Relaxed structures from a DFT study of Ga on Al's site next to interstitial H in Al2O3 (R-3c)

They can include metastable forms, forms that only their symmetry keeps from distorting, and reference structures, such as a clean host or a free molecule. Many lattices were held, and may come from another functional. Learned potentials proposed many of the starting structures, and made any amorphous part.

A supercell with the defect (75 Al, 1 Ga, 1 H and 114 O atoms, charge +1), relaxed in r2SCAN:
191
Lattice="4.7596 10.9917 -4.3321 7.1393 -9.6178 -4.3321 -11.8989 -1.374 -4.3321" pbc="T T T"
Al -0.008 -0.005 -11.072
Al -0.002 -2.746 -10.591
Al -2.376 1.376 -10.592
Al 2.359 1.37 -10.575
O -0.922 -4.122 -9.75
O -3.299 -0.003 -9.757
O 4.03 1.265 -9.759
O -3.109 2.861 -9.754
O -3.114 -5.378 -9.74
O -3.109 -2.857 -9.745
O 1.65 -2.864 -9.749
O -0.728 -1.265 -9.748
O 4.029 -1.266 -9.746
O 1.456 -0.005 -9.746
O 6.216 -0.009 -9.73
O -0.732 1.261 -9.746
O 1.641 2.862 -9.733
O -0.925 4.125 -9.746
O -3.11 5.388 -9.749
Al -4.767 -5.491 -8.898
Al 0.006 -5.486 -8.919
Al -2.373 -1.378 -8.907
Al 2.378 -1.378 -8.903
Al 7.144 -1.382 -8.897
Al -0.006 2.746 -8.902
Al 4.754 2.748 -8.903
Al -4.76 2.75 -8.938
Al -2.386 6.87 -8.903
Al -4.736 -0.003 -8.476
Al -4.767 -8.239 -8.419
Al -2.379 -4.124 -8.422
Al 2.387 -4.123 -8.421
Al 0.001 -0.002 -8.424
Al 4.759 -0.005 -8.415
Al 9.521 -0.002 -8.414
Al -2.371 4.127 -8.433
Al 2.373 4.119 -8.415
Al -4.761 8.246 -8.425
O -3.857 -9.628 -7.584
O -6.414 -8.353 -7.582
O -1.751 -8.357 -7.555
O -4.044 -6.751 -7.576
O 0.778 -6.742 -7.608
O -6.222 -5.486 -7.577
O -1.449 -5.513 -7.591
O 3.308 -5.498 -7.583
O -4.03 -4.229 -7.577
O 0.731 -4.238 -7.588
O 5.488 -4.231 -7.579
O -6.407 -2.612 -7.576
O -1.65 -2.641 -7.58
O 3.11 -2.637 -7.582
O 7.867 -2.637 -7.576
O -3.838 -1.364 -7.582
O 0.923 -1.377 -7.583
O 5.681 -1.375 -7.573
O 10.444 -1.373 -7.579
O -1.648 -0.117 -7.581
O 3.109 -0.11 -7.58
O 7.867 -0.113 -7.578
O -4.015 1.488 -7.6
O 0.725 1.482 -7.582
O 5.486 1.485 -7.585
O 10.245 1.485 -7.58
O -6.216 2.745 -7.578
O -1.46 2.749 -7.583
O 3.302 2.746 -7.582
O 8.059 2.75 -7.587
O -4.029 4.029 -7.597
O 0.725 4.01 -7.577
O 5.486 4.01 -7.583
O -6.409 5.608 -7.583
O -1.651 5.608 -7.581
O 3.111 5.601 -7.583
O -3.836 6.878 -7.582
O 0.926 6.859 -7.578
O -6.409 8.132 -7.582
O -1.648 8.127 -7.576
O -4.026 9.74 -7.591
O -6.374 -0.053 -7.536
Al -7.259 1.428 -6.795
Al 7.139 1.376 -6.761
Al -7.142 -6.866 -6.744
Al 2.407 -6.87 -6.729
Al -2.409 -6.848 -6.717
Al 0.005 -2.75 -6.742
Al -4.75 -2.742 -6.738
Al 4.759 -2.748 -6.736
Al 9.519 -2.741 -6.74
Al -2.363 1.367 -6.742
Al 2.375 1.373 -6.747
Al -4.762 5.522 -6.744
Al -0.001 5.491 -6.735
Al 4.76 5.498 -6.744
Al -2.388 9.593 -6.722
Al -4.77 -5.489 -6.254
Al 0.002 -5.49 -6.255
Al 4.764 -5.49 -6.254
Al -2.369 -1.382 -6.259
Al 2.378 -1.377 -6.259
Al 7.138 -1.374 -6.252
H -5.425 0.657 -6.284
Al -0.001 2.749 -6.259
Al 4.756 2.75 -6.261
Al -9.559 2.77 -6.261
Al -4.694 2.825 -6.315
Al -2.375 6.863 -6.254
Al 2.381 6.866 -6.254
Al 7.139 6.875 -6.26
Al 2.388 -9.629 -6.196
Al -7.139 -1.382 -6.248
O -5.512 1.288 -5.517
O -7.852 2.645 -5.457
O 4.037 -9.733 -5.403
O 1.648 -8.133 -5.417
O 6.41 -8.131 -5.417
O -0.919 -6.875 -5.43
O 3.84 -6.871 -5.417
O -3.112 -5.603 -5.414
O 1.653 -5.61 -5.419
O 6.408 -5.604 -5.41
O -5.493 -4.002 -5.413
O -0.728 -4.014 -5.419
O 4.031 -4.008 -5.414
O 1.459 -2.752 -5.419
O -8.06 -2.742 -5.413
O -3.301 -2.748 -5.411
O 6.215 -2.741 -5.407
O -10.25 -1.486 -5.423
O -5.477 -1.466 -5.401
O -0.724 -1.491 -5.416
O 4.028 -1.485 -5.413
O -7.877 0.125 -5.443
O -3.092 0.096 -5.402
O 1.652 0.109 -5.416
O 6.404 0.118 -5.41
O -10.444 1.379 -5.417
O -0.919 1.371 -5.416
O 3.844 1.378 -5.406
O -3.097 2.641 -5.423
O 1.647 2.635 -5.425
O 6.412 2.637 -5.426
O -5.48 4.223 -5.425
O -0.728 4.233 -5.414
O 4.029 4.231 -5.411
O -3.302 5.494 -5.418
O 1.456 5.497 -5.415
O 6.216 5.497 -5.419
O -0.729 6.757 -5.412
O 4.032 6.757 -5.415
O 1.658 8.35 -5.405
O 6.413 8.358 -5.416
O 3.842 9.618 -5.414
Al 4.765 -8.242 -4.57
Al -2.373 -4.123 -4.57
Al 2.382 -4.121 -4.576
Al -9.553 -0.009 -4.577
Al -0.001 -0.008 -4.575
Al 4.752 -0.007 -4.581
Al -2.373 4.126 -4.569
Al 2.366 4.126 -4.587
Al 4.763 8.245 -4.575
Al -4.666 -0.082 -4.454
Al 2.378 -6.864 -4.088
Al -4.759 -2.781 -4.084
Al 0.005 -2.75 -4.093
Al 4.759 -2.742 -4.088
Al -2.36 1.378 -4.091
Al 2.36 1.365 -4.109
Al -0.005 5.5 -4.089
Al 4.755 5.504 -4.097
Ga -7.2 1.344 -3.987
O 3.108 -5.381 -3.251
O 0.925 -4.122 -3.252
O 0.733 -1.262 -3.253
O 0.724 1.262 -3.252
O 3.057 2.866 -3.274
O -1.644 -2.866 -3.247
O 3.111 -2.852 -3.249
O -4.012 -1.301 -3.216
O -6.171 -0.051 -3.232
O -1.457 -0.005 -3.246
O 3.315 0.016 -3.249
O -4.018 1.247 -3.242
O -1.65 2.861 -3.249
O 0.909 4.129 -3.246
O 3.103 5.384 -3.249
Al -2.358 -1.388 -2.391
Al 2.381 -1.371 -2.411
Al -0.005 2.746 -2.407
Al -0.002 0.001 -1.929
